Relaxed structures: I4/mmm Pt2Si(101) on I41/amd LuPO4(100)

6 cells of Pt2Si(101) on 2 of LuPO4(100), with [1-3-1] along [010]; the film is strained by −1.1% and −4.9% in the plane and +3.7% along its normal. The learned potential PET-MAD placed the film on the substrate, for up to three pairs of terminations. DFT then relaxed up to 6 Å on each side of the interface, with the rest of the substrate held and the rest of the film rigid, and the same atoms of each slab alone.

The interface (24 Lu, 96 O, 24 P, 48 Pt and 24 Si atoms), relaxed in r2SCAN+rVV10:
216
Lattice="0 6.7079 0 -11.8254 0 0 0 0 46.08" pbc="T T F"
O -6.38 0.002 6.624
O -0.467 0.002 6.624
O -6.926 3.353 6.625
O -1.014 3.353 6.625
P -7.396 0 7.736
P -1.483 0 7.736
O -8.406 1.177 7.73
O -2.493 1.177 7.73
O -10.811 2.176 7.728
O -4.899 2.176 7.728
P -11.821 3.354 7.735
P -5.908 3.354 7.735
O -10.811 4.531 7.725
O -4.898 4.531 7.725
O -8.406 5.53 7.727
O -2.493 5.53 7.727
Lu -10.427 0.001 7.877
Lu -4.514 0.001 7.877
Lu -8.789 3.356 7.879
Lu -2.876 3.356 7.879
O -6.792 3.354 9.027
O -0.879 3.354 9.027
O -6.51 6.707 9.027
O -0.597 6.707 9.027
O -9.369 3.355 10.013
O -3.456 3.355 10.013
O -9.85 6.706 10.014
O -3.937 6.706 10.014
P -8.885 0 11.211
Lu -5.936 0.003 11.191
P -2.972 0 11.211
Lu -0.023 0.003 11.191
O -7.927 1.197 11.209
O -2.014 1.197 11.209
O -11.291 2.158 11.21
O -5.379 2.158 11.21
P -10.332 3.355 11.212
Lu -7.365 3.357 11.191
P -4.419 3.355 11.212
Lu -1.453 3.357 11.191
O -11.291 4.551 11.212
O -5.379 4.551 11.212
O -7.926 5.511 11.211
O -2.013 5.511 11.211
O -9.832 0 12.417
O -3.919 0 12.417
O -9.385 3.354 12.417
O -3.472 3.354 12.417
O -6.428 0 13.38
O -0.516 0 13.38
O -6.875 3.354 13.38
O -0.963 3.354 13.38
Lu -10.347 0 14.575
P -7.391 0 14.575
Lu -4.435 0 14.575
P -1.478 0 14.575
O -8.353 1.196 14.575
O -2.441 1.196 14.575
O -10.863 2.158 14.575
O -4.95 2.158 14.575
Lu -8.869 3.354 14.575
P -5.913 3.354 14.575
Lu -2.956 3.354 14.575
P 0 3.354 14.575
O -10.863 4.55 14.575
O -4.95 4.55 14.575
O -8.353 5.512 14.575
O -2.441 5.512 14.575
O -6.428 0 15.771
O -0.516 0 15.771
O -6.875 3.354 15.771
O -0.963 3.354 15.771
O -9.832 0 16.734
O -3.919 0 16.734
O -9.385 3.354 16.734
O -3.472 3.354 16.734
P -8.869 0 17.929
Lu -5.913 0 17.929
P -2.956 0 17.929
Lu 0 0 17.929
O -7.907 1.196 17.929
O -1.994 1.196 17.929
O -11.31 2.158 17.929
O -5.397 2.158 17.929
P -10.347 3.354 17.929
Lu -7.391 3.354 17.929
P -4.435 3.354 17.929
Lu -1.478 3.354 17.929
O -11.31 4.55 17.929
O -5.397 4.55 17.929
O -7.907 5.512 17.929
O -1.994 5.512 17.929
O -9.832 0 19.125
O -3.919 0 19.125
O -9.385 3.354 19.125
O -3.472 3.354 19.125
O -6.428 0 20.088
O -0.516 0 20.088
O -6.875 3.354 20.088
O -0.963 3.354 20.088
Lu -10.336 0.003 21.267
P -7.382 0.003 21.298
Lu -4.437 0.003 21.295
P -1.476 0.003 21.285
O -8.35 1.201 21.284
O -2.441 1.199 21.295
O -10.867 2.16 21.287
O -4.948 2.162 21.297
Lu -8.881 3.357 21.267
P -5.915 3.357 21.285
Lu -2.954 3.357 21.296
P -0.009 3.357 21.298
O -10.867 4.555 21.284
O -4.949 4.553 21.295
O -8.35 5.513 21.287
O -2.442 5.515 21.296
O -6.415 0.006 22.498
O -0.493 0.004 22.473
O -6.898 3.357 22.473
O -0.976 3.36 22.498
O -9.793 0.013 23.404
O -9.424 3.367 23.402
O -3.902 0.012 23.458
O -3.488 3.366 23.46
Lu -11.774 0.015 24.583
P -8.851 0.015 24.631
P -2.915 0.018 24.642
O -1.928 1.205 24.636
O -5.461 2.182 24.644
P -10.365 3.369 24.63
Lu -7.443 3.369 24.582
P -4.477 3.372 24.642
O -5.464 4.559 24.634
O -1.931 5.536 24.646
Lu -5.878 0.016 24.728
O -7.875 1.205 24.655
O -11.34 2.179 24.655
Lu -1.513 3.37 24.731
O -11.342 4.559 24.654
O -7.876 5.533 24.654
O -9.877 0.018 25.756
O -3.86 0.03 25.841
O -9.338 3.374 25.754
O -3.535 3.382 25.845
Pt -0.762 3.223 27.834
Pt -4.7 3.339 27.837
Pt -6.644 6.576 27.834
Pt -10.641 6.694 27.845
Pt -2.705 6.691 27.842
Pt -8.591 3.338 27.85
Si -6.644 2.128 28.344
Si -0.756 5.483 28.344
Si -10.599 2.203 28.612
Si -2.718 2.196 28.627
Si -4.684 5.55 28.622
Si -8.628 5.557 28.616
Pt -0.746 0.98 29.508
Pt -8.592 1.095 29.487
Pt -4.722 1.099 29.499
Pt -6.651 4.334 29.509
Pt -10.632 4.448 29.487
Pt -2.678 4.454 29.499
Pt -10.599 2.175 31.125
Pt -2.685 2.174 31.13
Pt -8.597 5.529 31.126
Pt -4.685 5.529 31.13
Pt -6.644 2.154 31.166
Pt -0.725 5.508 31.166
Si -0.721 1.05 31.994
Si -8.611 1.061 31.985
Si -4.66 1.062 31.988
Si -10.57 4.415 31.984
Si -6.634 4.404 31.995
Si -2.695 4.415 31.989
Pt -8.598 3.299 32.866
Pt -4.656 3.299 32.866
Pt -0.714 3.299 32.866
Pt -10.569 6.653 32.866
Pt -6.627 6.653 32.866
Pt -2.685 6.653 32.866
Pt -8.494 1.111 34.533
Pt -4.553 1.111 34.533
Pt -0.611 1.111 34.533
Pt -10.465 4.465 34.533
Pt -6.523 4.465 34.533
Pt -2.582 4.465 34.533
Si -10.462 0.001 35.393
Si -6.52 0.001 35.393
Si -2.578 0.001 35.393
Si -8.491 3.355 35.393
Si -4.549 3.355 35.393
Si -0.607 3.355 35.393
Pt -10.451 2.249 36.246
Pt -6.509 2.249 36.246
Pt -2.568 2.249 36.246
Pt -8.48 5.603 36.246
Pt -4.538 5.603 36.246
Pt -0.597 5.603 36.246
Pt -10.447 0.005 37.863
Pt -6.506 0.005 37.863
Pt -2.564 0.005 37.863
Pt -8.477 3.358 37.863
Pt -4.535 3.358 37.863
Pt -0.593 3.358 37.863
Si -10.449 2.237 38.839
Si -6.507 2.237 38.839
Si -2.565 2.237 38.839
Si -8.478 5.591 38.839
Si -4.536 5.591 38.839
Si -0.594 5.591 38.839
Pt -8.477 1.126 39.463
Pt -4.535 1.126 39.463
Pt -0.594 1.126 39.463
Pt -10.448 4.48 39.463
Pt -6.506 4.48 39.463
Pt -2.564 4.48 39.463

The strained slab of I4/mmm Pt2Si(101) alone (48 Pt and 24 Si atoms), relaxed in r2SCAN+rVV10:
72
Lattice="0 6.7079 0 -11.8254 0 0 0 0 25.6" pbc="T T F"
Pt -8.638 3.308 7.007
Pt -4.696 3.308 7.007
Pt -0.754 3.308 7.007
Pt -10.609 6.662 7.007
Pt -6.667 6.661 7.007
Pt -2.725 6.662 7.007
Si -10.607 2.196 7.649
Si -6.665 2.196 7.648
Si -2.723 2.196 7.649
Si -8.636 5.55 7.649
Si -4.694 5.55 7.649
Si -0.752 5.55 7.649
Pt -8.635 1.075 8.602
Pt -4.694 1.075 8.602
Pt -0.752 1.075 8.602
Pt -10.607 4.429 8.602
Pt -6.665 4.429 8.602
Pt -2.723 4.429 8.602
Pt -10.593 2.188 10.228
Pt -6.651 2.188 10.228
Pt -2.709 2.188 10.228
Pt -8.622 5.543 10.228
Pt -4.68 5.543 10.228
Pt -0.739 5.543 10.228
Si -8.614 1.078 11.096
Si -4.673 1.078 11.096
Si -0.731 1.078 11.096
Si -10.585 4.432 11.096
Si -6.643 4.432 11.096
Si -2.702 4.432 11.096
Pt -8.607 3.321 11.968
Pt -4.665 3.321 11.968
Pt -0.724 3.321 11.968
Pt -10.578 6.675 11.968
Pt -6.636 6.675 11.968
Pt -2.695 6.675 11.968
Pt -8.504 1.133 13.635
Pt -4.562 1.133 13.635
Pt -0.62 1.133 13.635
Pt -10.475 4.487 13.635
Pt -6.533 4.487 13.635
Pt -2.591 4.487 13.635
Si -10.472 0.023 14.495
Si -6.53 0.023 14.495
Si -2.588 0.023 14.495
Si -8.501 3.377 14.495
Si -4.559 3.377 14.495
Si -0.617 3.377 14.495
Pt -10.461 2.271 15.348
Pt -6.519 2.271 15.348
Pt -2.577 2.271 15.348
Pt -8.49 5.625 15.348
Pt -4.548 5.625 15.348
Pt -0.606 5.625 15.348
Pt -10.457 0.026 16.965
Pt -6.515 0.026 16.965
Pt -2.574 0.026 16.965
Pt -8.486 3.38 16.965
Pt -4.544 3.38 16.965
Pt -0.603 3.38 16.965
Si -10.458 2.258 17.941
Si -6.517 2.258 17.941
Si -2.575 2.258 17.941
Si -8.488 5.612 17.941
Si -4.546 5.612 17.941
Si -0.604 5.612 17.941
Pt -8.487 1.148 18.565
Pt -4.545 1.148 18.565
Pt -0.603 1.148 18.565
Pt -10.458 4.502 18.565
Pt -6.516 4.502 18.565
Pt -2.574 4.502 18.565
